Relaxed point defects in Zr5SiGa2 (I4/mcm)

Each is one defect in a periodic cell, named by the atoms that it adds and removes. Nearby atoms may have rearranged, and its site needn't be the most stable one. Unless it was free, the lattice is the bulk crystal's, which may come from another functional.

One interstitial He atom (Ga4HeSi2Zr10, net moment 0.4 μB), relaxed in r2SCAN with the lattice free:
17
Lattice="-0.0009 -0.0011 5.3983 5.4476 -5.444 -8.0985 5.4339 5.4333 8.0942" pbc="T T T"
Zr 6.383 -3.106 -2.7
Zr 4.705 -3.226 0
Ga 7.272 -1.744 -0.002
He 4.25 -1.262 -0.012
Zr 2.286 -0.807 0
Si 0.077 0.01 1.349
Zr 5.637 0.124 1.389
Ga 3.807 -1.705 2.694
Zr 8.664 -0.846 2.695
Zr 2.405 0.869 2.7
Si 0.075 0.01 4.049
Zr 5.637 0.125 4.006
Zr 8.672 0.887 5.395
Ga 3.768 1.758 5.397
Zr 6.4 3.16 5.395
Ga 7.355 1.842 8.094
Zr 4.665 3.15 8.094
